Relaxed point defects in Cu2HgGeTeS3 (Cm)

Each is one defect in a periodic cell, named by the atoms that it adds and removes. Nearby atoms may have rearranged, and its site needn't be the most stable one. Unless it was free, the lattice is the bulk crystal's, which may come from another functional.

Ni in place of one Cu atom (Cu11Ge6Hg6NiS18Te6, charge +1, atomic moments summing to 1.8 μB), loosely relaxed in r2SCAN:
48
Lattice="3.8908 -8.0132 -5.4373 4.1637 -8.0132 5.4288 -8.0545 -8.0132 0.0085" pbc="T T T"
S -2.171 -13.822 -4.382
S 1.878 -9.816 -4.319
Hg -2.062 -16.014 -2.868
Ge -2.26 -11.998 -2.942
Hg 1.97 -12.015 -2.864
Ge 1.797 -8.033 -2.911
S 0.076 -16.075 -1.441
S -3.948 -12.042 -1.426
S 4.104 -12.042 -1.435
S 0.077 -8.009 -1.43
Te -0.255 -20.066 -1.253
Te 3.755 -16.041 -1.269
Te -0.277 -12.049 -1.3
Te -4.282 -8.035 -1.267
Te 3.77 -8.019 -1.275
Te -0.26 -3.969 -1.268
Cu 4.056 -18.272 -0.015
Cu 0.025 -17.824 0.031
Cu 0.041 -14.272 -0.025
Cu -4.005 -13.812 0.016
Cu 4.049 -13.815 -0.003
Cu -3.99 -10.253 0
Cu 4.049 -10.255 -0.02
Cu 0.021 -9.81 -0.017
Cu 0.016 -6.212 -0.009
Cu -4.019 -5.803 -0.01
Cu 0.023 -1.736 0.014
Ni -0.017 -22.298 0.053
S 2.036 -18.214 1.103
S -2.027 -17.816 1.108
S -1.985 -14.205 1.095
S 6.033 -14.206 1.122
S 2.021 -13.809 1.113
S -6 -10.24 1.137
S 2.024 -10.205 1.089
S -2.001 -9.809 1.115
S -2.015 -6.204 1.103
S 2.017 -5.824 1.11
Ge -2.054 -15.999 2.488
Hg -1.92 -11.987 2.546
Ge 1.927 -12.005 2.499
Ge -2.096 -8 2.503
Ge 1.912 -4.037 2.506
Hg -1.93 -19.976 2.603
Hg 2.102 -16.003 2.567
Hg 2.076 -8.029 2.552
S -3.776 -15.99 4.022
S 0.218 -12.033 3.989

Ni in place of one Cu atom (Cu11Ge6Hg6NiS18Te6, charge +3, atomic moments summing to 1.8 μB), loosely relaxed in r2SCAN:
48
Lattice="3.8908 -8.0132 -5.4373 4.1637 -8.0132 5.4288 -8.0545 -8.0132 0.0085" pbc="T T T"
S -2.126 -13.811 -4.364
S 1.884 -9.821 -4.304
Hg -2.071 -16.02 -2.881
Ge -2.236 -11.994 -2.942
Hg 1.951 -12.028 -2.87
Ge 1.784 -8.02 -2.919
S 0.062 -16.073 -1.451
S -3.953 -12.055 -1.439
S 4.093 -12.032 -1.439
S 0.076 -8.029 -1.429
Te 3.783 -16.037 -1.267
Te -0.25 -12.043 -1.272
Te -4.25 -8.023 -1.259
Te 3.793 -8.012 -1.282
Te -0.247 -3.978 -1.254
Te -0.225 -20.065 -1.24
Cu 4.057 -18.281 -0.016
Cu 0.015 -17.815 0.024
Cu 0.026 -14.28 -0.026
Cu -4.008 -13.809 0.021
Cu 4.022 -13.8 -0.016
Cu -4 -10.271 -0.013
Cu 4.053 -10.25 -0.022
Cu 0.019 -9.81 -0.002
Cu 0.034 -6.235 -0.015
Cu -3.977 -5.791 -0.021
Cu 0.008 -1.74 0.004
Ni -0.013 -22.283 0.085
S 2.03 -18.212 1.093
S -2.023 -17.807 1.135
S -1.995 -14.205 1.095
S 6.001 -14.217 1.098
S 2.002 -13.811 1.112
S -6.012 -10.224 1.123
S 2.031 -10.208 1.09
S -2.011 -9.824 1.111
S -1.993 -6.208 1.097
S 2.014 -5.823 1.123
Ge -2.084 -15.986 2.515
Hg 2.107 -16.008 2.549
Hg -1.931 -11.997 2.542
Ge 1.928 -12.005 2.497
Ge -2.1 -8.005 2.499
Ge 1.922 -4.013 2.507
Hg -1.938 -19.986 2.584
Hg 2.072 -8.038 2.552
S -3.81 -15.982 4.034
S 0.211 -12.032 3.987

Ni in place of one Cu atom (Cu11Ge6Hg6NiS18Te6, atomic moments summing to 0.9 μB), loosely relaxed in r2SCAN:
48
Lattice="3.8908 -8.0132 -5.4373 4.1637 -8.0132 5.4288 -8.0545 -8.0132 0.0085" pbc="T T T"
S -2.189 -13.788 -4.367
S 1.876 -9.8 -4.309
Hg -2.071 -15.973 -2.888
Ge -2.236 -12.009 -2.918
Hg 1.977 -12.001 -2.86
Ge 1.793 -7.99 -2.923
S 0.068 -16.082 -1.439
S -3.95 -12.041 -1.423
S 4.117 -12.049 -1.431
S 0.081 -8.002 -1.424
Te 3.751 -16.036 -1.282
Te -0.257 -12.035 -1.275
Te -4.305 -8.021 -1.27
Te 3.766 -8.025 -1.284
Te -0.261 -3.965 -1.27
Te -0.251 -20.101 -1.244
Ni 0.043 -22.312 0.01
Cu 4.056 -18.264 -0.007
Cu 0.024 -17.847 0.025
Cu 0.032 -14.279 -0.021
Cu -4.005 -13.816 0.016
Cu 4.063 -13.822 0.015
Cu 4.06 -10.256 -0.018
Cu -4.005 -10.248 -0.005
Cu 0.02 -9.796 -0.006
Cu 0.018 -6.201 -0.005
Cu -4.028 -5.792 0.01
Cu 0.014 -1.724 0.015
S 2.035 -18.218 1.118
S -2.018 -17.84 1.114
S -1.989 -14.221 1.102
S 6.088 -14.211 1.082
S 2.024 -13.82 1.11
S -6.014 -10.221 1.137
S 2.026 -10.225 1.086
S -2.012 -9.807 1.103
S -2.014 -6.199 1.11
S 2.015 -5.809 1.105
Ge -2.101 -16.02 2.498
Ge 1.934 -12.013 2.502
Ge -2.106 -8.004 2.502
Hg 2.089 -8.026 2.545
Ge 1.933 -4.021 2.51
Hg -1.934 -20.056 2.564
Hg 2.096 -16.007 2.577
Hg -1.924 -11.986 2.55
S -3.829 -15.985 4.005
S 0.221 -12.034 3.996

Fe in place of one Cu atom (Cu11FeGe6Hg6S18Te6, charge +1, atomic moments summing to 3.7 μB), loosely relaxed in r2SCAN:
48
Lattice="3.8908 -8.0132 -5.4373 4.1637 -8.0132 5.4288 -8.0545 -8.0132 0.0085" pbc="T T T"
S -2.153 -13.821 -4.278
S 1.868 -9.833 -4.312
Ge -2.228 -11.969 -2.905
Hg 1.966 -12.03 -2.86
Ge 1.789 -8.048 -2.905
Hg -2.053 -16.084 -2.83
S 0.085 -16.052 -1.429
S -3.943 -12.035 -1.424
S 4.106 -12.04 -1.435
S 0.076 -8.022 -1.425
Te -0.249 -19.981 -1.339
Te 3.751 -16.036 -1.261
Te -0.259 -12.027 -1.273
Te -4.281 -8.037 -1.273
Te 3.761 -8.016 -1.274
Te -0.257 -4.005 -1.277
Fe 0.014 -22.259 -0.018
Cu 4.057 -18.269 -0.009
Cu 0.036 -14.252 -0.012
Cu -4.016 -13.808 0.009
Cu 4.046 -13.806 0.001
Cu -3.99 -10.25 0.003
Cu 4.046 -10.249 -0.025
Cu 0.017 -9.804 0.007
Cu 0.01 -6.23 0.001
Cu -4.027 -5.819 -0.008
Cu -0.005 -1.786 0.016
Cu 0.031 -17.793 0.05
S 2.038 -18.209 1.108
S -2.026 -17.81 1.098
S -1.998 -14.204 1.087
S 6.047 -14.225 1.125
S 2.021 -13.811 1.11
S -6.022 -10.23 1.102
S 2.028 -10.211 1.095
S -2.011 -9.81 1.119
S -2.02 -6.208 1.108
S 2.011 -5.816 1.104
Ge -2.055 -16.001 2.481
Hg -1.86 -12.007 2.52
Ge 1.937 -12.009 2.501
Ge -2.098 -8.003 2.507
Hg 2.032 -8.023 2.517
Ge 1.895 -4.014 2.483
Hg -1.912 -19.949 2.6
Hg 2.107 -15.994 2.569
S -3.817 -16.061 3.982
S 0.23 -12.04 4.005

Fe in place of one Cu atom (Cu11FeGe6Hg6S18Te6, charge +3, atomic moments summing to 3.7 μB), loosely relaxed in r2SCAN:
48
Lattice="3.8908 -8.0132 -5.4373 4.1637 -8.0132 5.4288 -8.0545 -8.0132 0.0085" pbc="T T T"
S -2.154 -13.813 -4.291
S 1.871 -9.842 -4.301
Hg 1.947 -12.051 -2.873
Ge -2.23 -11.955 -2.902
Ge 1.78 -8.049 -2.905
Hg -2.056 -16.103 -2.842
S 0.073 -16.055 -1.438
S -3.948 -12.035 -1.423
S 4.104 -12.028 -1.434
S 0.077 -8.031 -1.416
Te -0.25 -19.98 -1.326
Te 3.752 -16.033 -1.254
Te -0.259 -12.034 -1.262
Te -4.274 -8.041 -1.26
Te 3.777 -8.005 -1.274
Te -0.253 -4.007 -1.271
Fe 0.008 -22.27 -0.011
Cu 4.053 -18.271 -0.008
Cu 0.038 -17.796 0.04
Cu 0.044 -14.262 -0.014
Cu -4.012 -13.802 0.006
Cu 4.047 -13.79 -0.013
Cu -3.987 -10.262 0.006
Cu 4.048 -10.241 -0.025
Cu 0.011 -9.81 0.023
Cu 0.022 -6.241 -0.009
Cu -4.017 -5.817 -0.015
Cu -0.013 -1.786 0.021
S 2.039 -18.198 1.111
S -2.021 -17.803 1.099
S -1.994 -14.198 1.079
S 6.049 -14.214 1.115
S 2.026 -13.816 1.111
S -6.02 -10.232 1.098
S 2.034 -10.211 1.092
S -2.014 -9.811 1.128
S -2.012 -6.214 1.099
S 2.018 -5.82 1.109
Ge -2.049 -15.984 2.481
Hg -1.86 -12.011 2.518
Ge 1.938 -12.015 2.503
Ge -2.102 -7.998 2.512
Hg 2.011 -8.031 2.504
Ge 1.886 -4.011 2.478
Hg -1.922 -19.928 2.608
Hg 2.105 -15.988 2.562
S -3.816 -16.065 3.989
S 0.227 -12.038 4.006

Fe in place of one Cu atom (Cu11FeGe6Hg6S18Te6, charge -1, atomic moments summing to 2.2 μB), loosely relaxed in r2SCAN:
48
Lattice="3.8908 -8.0132 -5.4373 4.1637 -8.0132 5.4288 -8.0545 -8.0132 0.0085" pbc="T T T"
S -2.15 -13.812 -4.315
S 1.848 -9.84 -4.314
Hg -2.064 -16.02 -2.916
Ge -2.219 -11.987 -2.913
Hg 1.99 -12.006 -2.863
Ge 1.786 -8.025 -2.908
S 0.073 -16.031 -1.444
S 4.122 -12.054 -1.437
S -3.93 -12.042 -1.401
S 0.073 -8.035 -1.397
Te -0.214 -20.009 -1.288
Te 3.795 -16.046 -1.302
Te -0.235 -12.01 -1.256
Te -4.282 -8.007 -1.278
Te 3.795 -8.034 -1.284
Te -0.228 -4.011 -1.277
Fe -0.007 -22.21 0.024
Cu 4.036 -18.269 -0.013
Cu 0.009 -17.792 0.007
Cu 0.012 -14.258 -0.01
Cu -4.016 -13.827 0.028
Cu 4.015 -13.835 -0.018
Cu 4.06 -10.267 -0.023
Cu -4.037 -10.224 -0.017
Cu 0.019 -9.804 0.047
Cu 0.011 -6.23 0.011
Cu -4.023 -5.79 -0.009
Cu -0.018 -1.803 0.024
S 2.016 -18.207 1.102
S -2.02 -17.86 1.095
S -2.006 -14.221 1.102
S 6.018 -14.224 1.104
S 2.002 -13.82 1.102
S -6.052 -10.218 1.107
S 2.031 -10.224 1.109
S -2.041 -9.774 1.099
S -2.027 -6.189 1.113
S 1.999 -5.84 1.106
Ge -2.112 -16.033 2.495
Hg -1.92 -12 2.493
Ge 1.941 -12.021 2.504
Ge -2.094 -7.99 2.505
Ge 1.947 -4.02 2.485
Hg -1.873 -20.002 2.552
Hg 2.117 -16.006 2.556
Hg 2.164 -8.022 2.57
S 0.217 -12.033 3.988
S -3.803 -16.015 4.093

Fe in place of one Cu atom (Cu11FeGe6Hg6S18Te6, atomic moments summing to 2.9 μB), loosely relaxed in r2SCAN:
48
Lattice="3.8908 -8.0132 -5.4373 4.1637 -8.0132 5.4288 -8.0545 -8.0132 0.0085" pbc="T T T"
S -2.152 -13.836 -4.316
S 1.861 -9.825 -4.308
Hg -2.046 -16.037 -2.863
Ge -2.227 -12.006 -2.921
Hg 1.972 -12.024 -2.859
Ge 1.769 -8.014 -2.917
S 4.116 -12.04 -1.452
S 0.091 -16.039 -1.431
S -3.941 -12.039 -1.425
S 0.062 -8.031 -1.413
Te -0.255 -19.966 -1.296
Te 3.759 -16.037 -1.282
Te -0.26 -12.02 -1.272
Te -4.304 -8.027 -1.284
Te 3.763 -8.023 -1.292
Te -0.25 -4.009 -1.282
Fe 0.007 -22.218 -0.012
Cu 4.052 -18.266 -0.011
Cu 0.025 -17.78 0.042
Cu 0.032 -14.248 -0.013
Cu -4.012 -13.818 0.012
Cu 4.046 -13.807 -0.016
Cu 4.055 -10.251 -0.025
Cu -4.001 -10.245 -0.004
Cu 0.017 -9.804 0.02
Cu 0.018 -6.234 0.002
Cu -4.021 -5.811 -0.007
Cu -0.009 -1.803 0.028
S 2.032 -18.222 1.108
S -2.022 -17.83 1.099
S -1.995 -14.212 1.091
S 6.045 -14.217 1.093
S 2.023 -13.816 1.108
S -6.028 -10.225 1.104
S 2.032 -10.213 1.1
S -2.02 -9.807 1.118
S -2.013 -6.204 1.106
S 2.009 -5.827 1.106
Ge -2.111 -16.017 2.493
Hg -1.902 -12.015 2.543
Ge 1.938 -12.014 2.499
Ge -2.093 -8.001 2.504
Ge 1.932 -4.015 2.482
Hg -1.909 -19.996 2.572
Hg 2.094 -16.003 2.57
Hg 2.119 -8.028 2.579
S 0.23 -12.039 3.997
S -3.805 -16.036 4.06

Fe in place of one Cu atom (Cu11FeGe6Hg6S18Te6, charge +2, atomic moments summing to 2.9 μB), relaxed in r2SCAN:
48
Lattice="3.8908 -8.0132 -5.4373 4.1637 -8.0132 5.4288 -8.0545 -8.0132 0.0085" pbc="T T T"
S -2.146 -13.816 -4.272
S 1.873 -9.826 -4.305
Ge -2.231 -11.968 -2.907
Hg 1.961 -12.034 -2.871
Ge 1.786 -8.029 -2.911
Hg -2.058 -16.086 -2.839
S 0.073 -16.049 -1.432
S -3.951 -12.036 -1.423
S 4.105 -12.038 -1.441
S 0.071 -8.031 -1.429
Te -0.224 -20 -1.3
Te 3.777 -16.031 -1.257
Te -0.24 -12.023 -1.262
Te -4.275 -8.026 -1.259
Te 3.782 -8.018 -1.271
Te -0.245 -4.008 -1.263
Fe 0.02 -22.267 -0.014
Cu 4.054 -18.274 -0.01
Cu 0.034 -17.794 0.042
Cu 0.038 -14.259 -0.013
Cu -4.014 -13.808 0.004
Cu 4.046 -13.799 -0.009
Cu -4 -10.257 0.003
Cu 4.048 -10.257 -0.023
Cu 0.018 -9.804 0.004
Cu 0.007 -6.248 -0.002
Cu -4.018 -5.812 -0.005
Cu -0.01 -1.78 0.004
S 2.035 -18.207 1.105
S -2.016 -17.811 1.107
S -1.998 -14.208 1.084
S 6.042 -14.217 1.118
S 2.022 -13.807 1.112
S -6.034 -10.222 1.097
S 2.029 -10.217 1.094
S -2.013 -9.808 1.119
S -2.016 -6.212 1.106
S 2.009 -5.812 1.107
Ge -2.074 -16 2.486
Hg -1.878 -12.013 2.521
Ge 1.932 -12.009 2.508
Ge -2.098 -8.003 2.515
Hg 2.025 -8.025 2.505
Ge 1.913 -4.005 2.488
Hg -1.921 -19.955 2.593
Hg 2.101 -15.993 2.557
S -3.832 -16.057 3.972
S 0.213 -12.042 4.006

Nb in place of one Cu atom (Cu11Ge6Hg6NbS18Te6, charge +4), loosely relaxed in r2SCAN:
48
Lattice="3.8908 -8.0132 -5.4373 4.1637 -8.0132 5.4288 -8.0545 -8.0132 0.0085" pbc="T T T"
S -2.143 -13.805 -4.256
S 1.874 -9.866 -4.294
Hg 1.937 -12.097 -2.886
Ge -2.209 -11.878 -2.854
Ge 1.763 -8.128 -2.851
Hg -2.065 -16.273 -2.767
S 0.068 -16.079 -1.433
S -3.927 -12.023 -1.403
S 4.1 -12.016 -1.436
S 0.067 -8.052 -1.378
Te -0.226 -20.041 -1.33
Te -0.236 -12.039 -1.253
Te -4.274 -8.053 -1.282
Te 3.763 -7.971 -1.28
Te -0.26 -3.994 -1.275
Te 3.747 -16.03 -1.236
Cu 4.051 -10.213 -0.064
Nb 0.002 -22.294 0.011
Cu 4.073 -18.248 0.016
Cu 0.044 -14.272 -0.015
Cu -4.029 -13.789 0.018
Cu 4.011 -13.774 -0.042
Cu -3.984 -10.247 0.024
Cu 0.003 -6.229 -0.019
Cu -4.031 -5.845 -0.033
Cu -0.047 -1.732 0.007
Cu 0.096 -17.822 0.053
Cu -0.008 -9.834 0.068
S -2.004 -17.793 1.019
S 2.07 -18.18 1.119
S -2.001 -14.172 1.054
S 5.998 -14.22 1.143
S 2.024 -13.808 1.107
S -6.031 -10.265 1.068
S 2.049 -10.229 1.069
S -2.037 -9.816 1.137
S -2.028 -6.229 1.107
S 2.011 -5.831 1.088
Ge -1.976 -15.976 2.4
Hg 1.869 -8.056 2.382
Hg -1.72 -12.006 2.469
Ge 1.937 -12.013 2.506
Ge -2.101 -8.005 2.528
Ge 1.825 -4.036 2.451
Hg 2.131 -15.932 2.58
Hg -1.882 -19.687 2.724
S -3.822 -16.072 3.93
S 0.252 -12.027 4.045

Nb in place of one Cu atom (Cu11Ge6Hg6NbS18Te6, charge +2, atomic moments summing to 1.6 μB), loosely relaxed in r2SCAN:
48
Lattice="3.8908 -8.0132 -5.4373 4.1637 -8.0132 5.4288 -8.0545 -8.0132 0.0085" pbc="T T T"
S 1.869 -9.846 -4.311
S -2.049 -13.821 -4.183
Hg 1.966 -12.069 -2.882
Ge -2.197 -11.913 -2.869
Ge 1.748 -8.082 -2.888
Hg -2.034 -16.198 -2.787
S 4.109 -12.034 -1.451
S 0.091 -16.044 -1.421
S -3.929 -12.026 -1.417
S 0.049 -8.048 -1.407
Te -0.22 -19.972 -1.307
Te 3.764 -16.036 -1.259
Te -0.219 -12.004 -1.25
Te -4.307 -8.024 -1.273
Te 3.76 -7.991 -1.299
Te -0.254 -4.028 -1.27
Cu 4.051 -10.227 -0.063
Nb 0.026 -22.312 0.033
Cu 4.068 -18.261 -0.006
Cu 0.025 -14.241 -0.023
Cu -4.018 -13.8 0.005
Cu 4 -13.798 -0.042
Cu -3.994 -10.239 0.004
Cu -0.001 -9.804 0.045
Cu 0.009 -6.247 -0.008
Cu -4.008 -5.809 -0.017
Cu -0.016 -1.794 0.029
Cu 0.071 -17.768 0.068
S -2.009 -17.795 1.042
S 2.058 -18.189 1.116
S -2.006 -14.189 1.066
S 2.007 -13.809 1.1
S -6.023 -10.257 1.095
S 2.046 -10.23 1.069
S -2.033 -9.808 1.127
S -2.015 -6.222 1.097
S 2.014 -5.829 1.086
S 5.952 -14.209 1.168
Ge -2.055 -15.995 2.428
Hg 1.937 -8.056 2.422
Hg -1.826 -12.01 2.506
Ge 1.938 -12.011 2.496
Ge -2.095 -8.005 2.514
Ge 1.898 -4.045 2.477
Hg 2.089 -15.956 2.575
Hg -1.896 -19.768 2.681
S -3.85 -16.151 3.917
S 0.235 -12.03 4.005

Nb in place of one Cu atom (Cu11Ge6Hg6NbS18Te6), loosely relaxed in r2SCAN:
48
Lattice="3.8908 -8.0132 -5.4373 4.1637 -8.0132 5.4288 -8.0545 -8.0132 0.0085" pbc="T T T"
S -1.964 -13.142 -4.638
S 1.574 -9.971 -4.18
Nb -3.946 -14.506 -4.087
Ge -2.101 -11.63 -2.986
Hg -1.655 -15.61 -2.911
Hg 2.002 -12.213 -2.808
Ge 1.383 -8.166 -2.78
Te 3.649 -8 -1.654
Te 4.18 -16.052 -1.562
S -3.933 -11.972 -1.625
S 0.338 -16.137 -1.456
S 4.138 -12.152 -1.457
Te -0.252 -12.046 -1.252
Te -4.752 -8.073 -1.34
S -0.279 -8.073 -1.309
Te -0.258 -3.925 -1.257
Te -0.226 -20.41 -1.114
Cu 3.958 -18.198 -0.198
Cu -4.058 -13.817 -0.234
Cu 4.026 -10.255 -0.179
Cu -3.881 -5.892 -0.219
Cu 0.094 -17.992 -0.139
Cu 0.111 -14.352 -0.051
Cu 4.023 -13.959 -0.072
S -7.771 -8.084 -0.137
Cu -4.113 -10.276 0.012
Cu 0.044 -6.193 -0.04
Cu -0.047 -9.868 0.065
Cu -0.096 -2.125 0.665
S -2.008 -17.752 0.783
S -2.017 -14.192 0.841
S 2.043 -10.163 1.002
S -2.016 -6.279 1.039
S 2.048 -5.938 1.013
S 2.05 -17.877 1.058
S 2.042 -13.797 1.054
S -2.102 -9.932 1.129
S 5.767 -14.26 1.426
S -5.98 -10.41 1.364
Ge -2.538 -15.973 2.185
Ge 1.984 -11.946 2.389
Ge -1.895 -8.087 2.435
Hg -1.997 -12.205 2.543
Hg 2.9 -8.025 2.548
Ge 2.016 -4.254 2.547
Hg -1.987 -19.455 2.628
Hg 1.694 -15.807 2.67
S 0.24 -12.033 3.844

Nb in place of one Cu atom (Cu11Ge6Hg6NbS18Te6, charge +1, atomic moments summing to 0.8 μB), loosely relaxed in r2SCAN:
48
Lattice="3.8908 -8.0132 -5.4373 4.1637 -8.0132 5.4288 -8.0545 -8.0132 0.0085" pbc="T T T"
S 1.835 -9.855 -4.271
S -2.051 -13.823 -4.184
Hg 1.966 -12.078 -2.851
Ge -2.185 -11.913 -2.874
Ge 1.702 -8.053 -2.881
Hg -2.035 -16.183 -2.783
S 4.12 -12.028 -1.463
S 0.098 -16.018 -1.419
S -3.927 -11.996 -1.423
S 0.023 -8.029 -1.362
Te -0.183 -19.94 -1.315
Te 3.761 -16.018 -1.257
Te -4.352 -7.989 -1.275
Te 3.745 -7.989 -1.308
Te -0.228 -4.006 -1.263
Te -0.221 -11.978 -1.226
Cu 4.054 -10.227 -0.068
Cu 4.058 -18.244 0.007
Cu 0.044 -14.222 -0.02
Cu -4.006 -13.789 -0.022
Cu 3.987 -13.776 -0.034
Cu -3.991 -10.195 -0.014
Cu 0.01 -6.226 0.028
Cu -4.012 -5.79 -0.018
Nb 0.01 -22.212 0.066
Cu 0.088 -17.741 0.068
Cu 0.021 -9.793 0.07
Cu -0.038 -1.809 0.098
S -1.991 -17.825 0.997
S -1.993 -14.18 1.033
S 2.057 -18.16 1.13
S 2.013 -13.789 1.123
S -6.025 -10.234 1.085
S 2.065 -10.197 1.105
S -2.029 -9.802 1.137
S -2.018 -6.204 1.107
S 2.027 -5.818 1.085
S 5.944 -14.183 1.158
Ge -2.162 -16.014 2.431
Hg -1.813 -12.055 2.473
Ge 1.955 -11.99 2.518
Ge -2.089 -7.997 2.514
Hg 2.013 -8.013 2.493
Ge 1.933 -4.023 2.474
Hg -1.887 -19.79 2.618
Hg 2.052 -15.949 2.617
S 0.238 -12.006 4.011
S 4.15 -8.057 4.094

Nb in place of one Cu atom (Cu11Ge6Hg6NbS18Te6, charge +3, atomic moments summing to 0.8 μB), loosely relaxed in r2SCAN:
48
Lattice="3.8908 -8.0132 -5.4373 4.1637 -8.0132 5.4288 -8.0545 -8.0132 0.0085" pbc="T T T"
S 1.873 -9.861 -4.309
S -2.1 -13.817 -4.203
Hg 1.96 -12.077 -2.877
Ge -2.214 -11.896 -2.873
Ge 1.752 -8.11 -2.874
Hg -2.058 -16.263 -2.773
Te -0.213 -20.026 -1.379
S 0.075 -16.077 -1.43
S -3.932 -12.029 -1.415
S 4.106 -12.041 -1.434
S 0.054 -8.045 -1.399
Te -0.238 -12.032 -1.268
Te -4.293 -8.042 -1.284
Te 3.747 -7.991 -1.283
Te -0.245 -4.011 -1.291
Te 3.738 -16.036 -1.248
Cu 4.042 -10.231 -0.069
Nb 0.028 -22.299 0.009
Cu 4.075 -18.26 -0.009
Cu 0.087 -17.815 0.049
Cu 0.037 -14.266 -0.021
Cu -4.023 -13.801 -0.002
Cu 4.009 -13.803 -0.024
Cu -3.982 -10.243 0.003
Cu -0.008 -9.824 0.038
Cu -0.004 -6.234 -0.013
Cu -4.012 -5.845 -0.019
Cu -0.034 -1.753 -0.003
S -2.005 -17.814 1.011
S 2.069 -18.183 1.109
S -2.007 -14.189 1.053
S 2.017 -13.816 1.106
S -6.023 -10.273 1.072
S 2.042 -10.236 1.066
S -2.032 -9.815 1.13
S -2.023 -6.229 1.11
S 2.011 -5.826 1.075
S 5.994 -14.225 1.161
Ge -1.999 -16.007 2.396
Hg 1.87 -8.059 2.37
Hg -1.74 -12.015 2.457
Ge 1.942 -12.014 2.5
Ge -2.102 -8.013 2.521
Ge 1.86 -4.05 2.468
Hg 2.113 -15.96 2.579
Hg -1.883 -19.718 2.699
S -3.847 -16.102 3.895
S 0.247 -12.043 4.027

Ti in place of one Cu atom (Cu11Ge6Hg6S18Te6Ti, charge +3), loosely relaxed in r2SCAN:
48
Lattice="3.8908 -8.0132 -5.4373 4.1637 -8.0132 5.4288 -8.0545 -8.0132 0.0085" pbc="T T T"
S -2.143 -13.794 -4.279
S 1.872 -9.846 -4.304
Hg 1.952 -12.072 -2.881
Ge -2.225 -11.907 -2.872
Ge 1.773 -8.094 -2.876
Hg -2.056 -16.201 -2.803
S 0.073 -16.073 -1.437
S -3.937 -12.026 -1.407
S 4.101 -12.033 -1.435
S 0.071 -8.037 -1.402
Te -0.231 -20.048 -1.312
Te -0.246 -12.028 -1.259
Te -4.276 -8.046 -1.273
Te 3.765 -7.974 -1.278
Te -0.252 -3.988 -1.275
Te 3.748 -16.032 -1.243
Cu 4.054 -10.221 -0.063
Ti 0.011 -22.332 0.039
Cu 4.069 -18.254 0
Cu 0.076 -17.82 0.041
Cu 0.035 -14.263 -0.02
Cu -4.021 -13.789 0.026
Cu 4.026 -13.795 -0.026
Cu -3.987 -10.247 0.022
Cu -0.008 -9.816 0.045
Cu 0.003 -6.224 -0.016
Cu -4.023 -5.832 -0.025
Cu -0.027 -1.732 0.016
S -2.009 -17.796 1.044
S 2.059 -18.188 1.114
S -2 -14.185 1.073
S 6.02 -14.21 1.142
S 2.019 -13.804 1.101
S -6.02 -10.268 1.095
S 2.048 -10.222 1.068
S -2.029 -9.82 1.139
S -2.025 -6.225 1.102
S 2.01 -5.834 1.094
Ge -2.006 -15.988 2.43
Hg 1.91 -8.056 2.413
Hg -1.786 -12.003 2.5
Ge 1.938 -12.007 2.5
Ge -2.1 -8.005 2.519
Ge 1.858 -4.049 2.476
Hg 2.122 -15.949 2.567
Hg -1.898 -19.766 2.69
S -3.828 -16.065 3.942
S 0.242 -12.031 4.025

Ti in place of one Cu atom (Cu11Ge6Hg6S18Te6Ti, charge +1, atomic moments summing to 1.6 μB), loosely relaxed in r2SCAN:
48
Lattice="3.8908 -8.0132 -5.4373 4.1637 -8.0132 5.4288 -8.0545 -8.0132 0.0085" pbc="T T T"
S 1.858 -9.84 -4.307
S -2.037 -13.815 -4.222
Hg 1.967 -12.06 -2.874
Ge -2.194 -11.948 -2.889
Ge 1.745 -8.056 -2.896
Hg -2.035 -16.126 -2.834
S 4.109 -12.037 -1.451
S 0.092 -16.033 -1.432
S -3.929 -12.03 -1.427
S 0.05 -8.055 -1.402
Te -0.237 -19.952 -1.3
Te 3.77 -16.035 -1.27
Te -4.299 -8.019 -1.273
Te 3.765 -8.002 -1.308
Te -0.254 -4.036 -1.271
Te -0.218 -11.997 -1.246
Cu 4.049 -10.229 -0.058
Ti 0.01 -22.288 0.04
Cu 4.057 -18.258 -0.011
Cu 0.01 -14.24 -0.03
Cu -4.018 -13.806 0.002
Cu 3.996 -13.801 -0.035
Cu -4.004 -10.241 -0.001
Cu 0.026 -6.253 -0.008
Cu -3.977 -5.8 -0.017
Cu -0.023 -1.813 0.037
Cu 0.056 -17.756 0.057
Cu 0 -9.802 0.052
S 2.046 -18.197 1.113
S -2.011 -17.81 1.055
S -2.009 -14.203 1.078
S 1.993 -13.809 1.095
S -6.035 -10.242 1.092
S 2.042 -10.221 1.084
S -2.036 -9.812 1.124
S -1.993 -6.219 1.1
S 2.015 -5.828 1.091
S 5.933 -14.216 1.178
Ge -2.08 -16.015 2.45
Hg -1.865 -12.021 2.535
Ge 1.939 -12.012 2.493
Ge -2.09 -8.009 2.508
Hg 2.028 -8.039 2.493
Ge 1.909 -4.03 2.476
Hg -1.901 -19.849 2.637
Hg 2.095 -15.964 2.567
S -3.827 -16.144 3.945
S 0.235 -12.031 3.998
